Relaxed structures from a DFT study of the fcc Ir(111) / about 10 Å of melt-quenched Ti2ON / fcc Ir(111) junction

They can include metastable forms and reference structures, such as a clean host or a free molecule. Learned potentials proposed many of the starting structures, and made any amorphous part.

One of the parted halves (Ir72N17O17Ti34), relaxed in r2SCAN with the first 24 atoms held:
140
Lattice="9.4182 0 0 -4.7091 8.1564 0 0 0 44" pbc="T T F"
Ir 3.416 1.357 34.391
Ir 8.125 1.357 34.391
Ir 1.062 2.717 34.391
Ir 5.771 2.717 34.391
Ir -1.293 4.076 34.391
Ir 3.416 4.076 34.391
Ir 1.062 5.435 34.391
Ir 5.771 5.435 34.391
Ir -1.293 6.795 34.391
Ir 3.416 6.795 34.391
Ir -3.647 8.154 34.391
Ir 1.062 8.154 34.391
Ir 1.847 1.357 36.611
Ir 6.556 1.357 36.611
Ir -0.508 2.717 36.611
Ir 4.201 2.717 36.611
Ir 1.847 4.076 36.611
Ir 6.556 4.076 36.611
Ir -0.508 5.435 36.611
Ir 4.201 5.435 36.611
Ir -2.863 6.795 36.611
Ir 1.847 6.795 36.611
Ir -0.508 8.154 36.611
Ir 4.201 8.154 36.611
Ir 6.389 2.783 15.027
Ir -0.486 1.37 15.331
Ir -0.595 4.047 15.266
Ir 6.551 0.057 15.395
Ir -2.926 5.487 15.382
Ir 4.153 6.82 15.36
Ir 4.166 4.101 15.506
Ir 1.785 5.508 15.478
Ir 1.841 2.804 15.65
Ir 1.771 0.009 15.653
Ir -0.617 6.814 15.684
Ir 4.205 1.382 15.763
Ti 7.388 2.053 17.066
Ti -1.154 4.791 17.315
Ti 0.936 1.728 17.55
Ti 4.797 6.585 17.532
Ti 1.088 7.618 17.464
Ti 3.96 2.76 17.715
Ti 2.204 4.943 17.668
O 6.66 3.677 17.753
Ti -1.793 7.83 17.804
O -0.49 2.808 18.236
O 2.76 6.82 18.173
N 4.131 4.797 18.439
O 0.418 5.185 18.468
O -2.69 6.154 18.507
N 2.632 1.503 18.621
O 6.68 1.014 18.693
N 0.276 0.076 18.985
Ti 5.917 4.442 19.207
N -0.558 7.434 19.46
Ti 3.2 8.063 19.567
O 4.974 2.743 19.679
Ti 0.08 3.851 19.915
N 2.055 3.832 20.037
Ti 4.011 1.09 20.168
Ti 1.483 1.229 20.326
N -1.911 3.762 20.37
Ti 3.4 5.069 20.44
Ti -2.459 6.828 20.434
O 2.362 6.628 20.68
O 5.397 5.556 20.816
Ti 6.436 2.226 20.857
Ti 0.347 6.732 21.055
O 7.687 0.855 21.349
O 0.264 2.336 21.411
N 2.909 1.898 21.717
N 0.274 4.811 21.744
N 5.068 0.557 21.871
N -3.483 7.954 21.87
Ti 1.82 3.523 22.012
Ti -1.659 4.442 22.198
N -1.485 6.392 22.154
N 3.623 4.504 22.387
O 6.266 3.065 22.539
Ti -0.172 0.838 22.593
Ti 3.146 0.153 22.718
Ti 5.166 6.25 22.686
Ti 4.358 2.695 22.934
Ti 6.59 0.029 22.978
N 3.665 7.345 23.249
Ti 0.151 5.556 23.61
Ti 2.786 5.631 23.844
O 3.139 1.426 24.214
O 1.508 3.989 24.177
N -1.354 4.229 24.334
O 0.088 1.534 24.351
O -3.462 6.037 24.407
O -0.513 7.111 24.727
N 6.521 0.77 24.796
N 4.793 3.127 24.931
Ti 8.421 0.234 25.389
Ti 6.733 2.826 25.373
Ti 0.023 3.207 25.424
Ti 4.585 1.051 25.529
Ti 2.776 2.976 25.501
Ti -1.87 5.793 25.555
N 3.189 6.456 25.641
Ti 4.691 5.081 25.671
Ti 1.228 6.901 25.818
Ir 8.148 1.411 27.543
Ir 1.114 2.702 27.636
Ir -1.325 4.062 27.607
Ir 3.392 1.372 27.674
Ir 5.778 2.662 27.723
Ir 0.982 5.346 27.7
Ir 5.857 5.424 27.736
Ir 3.416 6.754 27.674
Ir 5.719 0.055 27.845
Ir 3.402 4.04 27.764
Ir -1.293 6.81 27.793
Ir -3.641 8.15 27.751
Ir 8.9 0.005 29.9
Ir 4.202 0.014 30.029
Ir 1.825 1.342 29.994
Ir 6.583 1.372 29.978
Ir -0.501 2.72 29.972
Ir 4.185 2.721 29.986
Ir 1.84 4.074 29.993
Ir 6.552 4.061 29.976
Ir -0.512 5.433 29.968
Ir 4.205 5.448 29.98
Ir -2.868 6.805 29.982
Ir 1.851 6.776 29.959
Ir 7.344 0 32.172
Ir 0.266 1.358 32.197
Ir 4.991 1.366 32.203
Ir 2.62 2.712 32.198
Ir 7.344 2.723 32.204
Ir 0.268 4.079 32.194
Ir 4.982 4.075 32.19
Ir -2.083 5.436 32.188
Ir 2.631 5.435 32.195
Ir 0.28 6.794 32.198
Ir 4.985 6.801 32.189
Ir -2.08 8.154 32.21

One of the parted halves (Ir48), relaxed in r2SCAN with the first 24 atoms held:
48
Lattice="9.4182 0 0 -4.7091 8.1564 0 0 0 44" pbc="T T F"
Ir 3.139 0 6.5
Ir 7.849 0 6.5
Ir 0.785 1.359 6.5
Ir 5.494 1.359 6.5
Ir -1.57 2.719 6.5
Ir 3.139 2.719 6.5
Ir 0.785 4.078 6.5
Ir 5.494 4.078 6.5
Ir -1.57 5.438 6.5
Ir 3.139 5.438 6.5
Ir -3.924 6.797 6.5
Ir 0.785 6.797 6.5
Ir 1.57 0 8.72
Ir 6.279 0 8.72
Ir -0.785 1.359 8.72
Ir 3.924 1.359 8.72
Ir 1.57 2.719 8.72
Ir 6.279 2.719 8.72
Ir -0.785 4.078 8.72
Ir 3.924 4.078 8.72
Ir -3.139 5.438 8.72
Ir 1.57 5.438 8.72
Ir -0.785 6.797 8.72
Ir 3.924 6.797 8.72
Ir 0.003 0 10.903
Ir 4.712 0 10.902
Ir 2.358 1.36 10.903
Ir 7.066 1.359 10.903
Ir 0.003 2.719 10.903
Ir 4.712 2.719 10.903
Ir -2.351 4.078 10.902
Ir 2.358 4.078 10.902
Ir 0.003 5.438 10.903
Ir 4.712 5.438 10.903
Ir -2.351 6.797 10.902
Ir 2.357 6.797 10.903
Ir 3.139 0 13.081
Ir 7.848 0 13.082
Ir 0.784 1.36 13.082
Ir 5.493 1.359 13.082
Ir -1.57 2.719 13.082
Ir 3.139 2.719 13.082
Ir 0.784 4.079 13.082
Ir 5.494 4.078 13.082
Ir -1.57 5.438 13.082
Ir 3.139 5.438 13.082
Ir -3.925 6.797 13.082
Ir 0.784 6.798 13.082

One of the parted halves (Ir72N17O17Ti34), relaxed in r2SCAN with the first 24 atoms held:
140
Lattice="9.4182 0 0 -4.7091 8.1564 0 0 0 44" pbc="T T F"
Ir 3.713 0.184 34.539
Ir 8.422 0.184 34.539
Ir 1.358 1.543 34.539
Ir 6.068 1.543 34.539
Ir -0.996 2.903 34.539
Ir 3.713 2.903 34.539
Ir 1.358 4.262 34.539
Ir 6.068 4.262 34.539
Ir -0.996 5.621 34.539
Ir 3.713 5.621 34.539
Ir -3.351 6.981 34.539
Ir 1.358 6.981 34.539
Ir 2.143 0.184 36.759
Ir 6.852 0.184 36.759
Ir -0.211 1.543 36.759
Ir 4.498 1.543 36.759
Ir 2.143 2.903 36.759
Ir 6.852 2.903 36.759
Ir -0.211 4.262 36.759
Ir 4.498 4.262 36.759
Ir -2.566 5.621 36.759
Ir 2.143 5.621 36.759
Ir -0.211 6.981 36.759
Ir 4.498 6.981 36.759
Ir 1.618 5.375 15.236
Ir -0.9 3.965 15.359
Ir 6.236 5.36 15.374
Ir -0.719 6.727 15.375
Ir 6.196 2.638 15.54
Ir 3.928 6.712 15.48
Ir 1.626 8.034 15.487
Ir -3.162 8.112 15.536
Ir 3.881 1.249 15.589
Ir 3.864 3.984 15.572
Ir 8.639 1.269 15.661
Ir 1.566 2.616 15.662
Ti 0.606 4.544 17.13
Ti -1.979 6.281 17.25
Ti 5.2 0.288 17.5
Ti 4.888 4.978 17.51
Ti 3.268 2.545 17.644
Ti 7.393 2.724 17.555
Ti 3.31 7.819 17.608
Ti 0.815 1.246 17.811
N -0.247 3.02 18.287
O -3.006 7.537 18.333
N 6.758 1.027 18.538
O 6.706 4.54 18.498
N 4.013 6.33 18.578
O -0.407 6.926 18.581
O 4.163 1.262 18.833
O 1.368 5.072 18.93
N 4.211 3.748 18.96
N 1.919 1.951 19.418
Ti -1.733 8.096 19.542
O 9.073 0.551 19.579
Ti 3.124 5.167 19.752
Ti 0.552 3.483 19.877
Ti 5.864 3.984 20.21
Ti 0.56 6.516 20.28
Ti 7.246 0.986 20.489
Ti 3.541 2.411 20.473
N 2.486 7.002 20.744
Ti 4.547 7.134 20.651
O 5.454 2.246 20.938
O -0.338 4.907 20.885
O -0.827 2.402 21.137
N 4.84 5.264 21.068
O -2.818 7.596 21.084
Ti 0.915 1.313 21.195
O 2.396 4.012 21.155
Ti -1.645 6.119 21.782
O 6.917 4.319 22.001
N 2.756 1.658 22.252
N 0.178 6.919 22.288
N 4.604 7.981 22.44
Ti 4.671 0.72 22.515
N 6.648 0.751 22.528
Ti -0.588 3.71 22.67
Ti 2.098 6.923 22.733
Ti 2.27 3.536 23.004
Ti 5.36 5.166 23.021
Ti 1.834 0.096 23.24
O 3.304 5.326 23.384
Ti 8.24 0.921 23.555
N -2.619 6.326 23.699
N 0.826 4.696 23.908
Ti -0.541 6.3 24.188
O -1.155 2.757 24.257
N 3.993 0.253 24.467
O 5.724 3.953 24.547
N 2.757 7.766 24.74
O 0.934 0.777 24.815
O 2.892 2.892 24.792
Ti 2.312 5.785 25.333
Ti 5.675 0.129 25.627
Ti 0.279 3.719 25.613
N -1.157 5.027 25.736
Ti -2.984 5.716 25.689
Ti 2.71 1.188 25.784
Ti 7.053 3.06 25.803
N 4.264 5.781 25.802
Ti 4.227 3.827 25.855
Ti 4.466 7.752 25.895
Ir 6.057 1.592 27.633
Ir 1.441 4.287 27.659
Ir 1.319 6.976 27.741
Ir -1.013 5.595 27.796
Ir 3.724 5.654 27.835
Ir -3.291 7.048 27.844
Ir 3.774 0.195 27.879
Ir 1.326 1.574 27.914
Ir -0.953 2.866 27.905
Ir 6.06 4.261 27.908
Ir 8.395 0.248 28.008
Ir 3.666 2.804 27.971
Ir 2.154 0.19 30.134
Ir 6.811 0.172 30.133
Ir 4.515 1.523 30.135
Ir 2.117 2.918 30.13
Ir 6.857 2.902 30.142
Ir -0.202 4.27 30.099
Ir 4.49 4.259 30.134
Ir -2.565 5.622 30.112
Ir 2.158 5.621 30.102
Ir -0.207 6.939 30.084
Ir 4.5 6.977 30.123
Ir -0.224 1.54 30.19
Ir 2.932 1.543 32.349
Ir 7.624 1.541 32.349
Ir 5.277 2.898 32.336
Ir -1.778 4.265 32.34
Ir 2.92 4.257 32.344
Ir 0.578 5.617 32.338
Ir 5.283 5.62 32.335
Ir -1.78 6.984 32.335
Ir 2.927 6.981 32.339
Ir 0.579 0.177 32.353
Ir 5.274 0.172 32.354
Ir 0.569 2.913 32.354
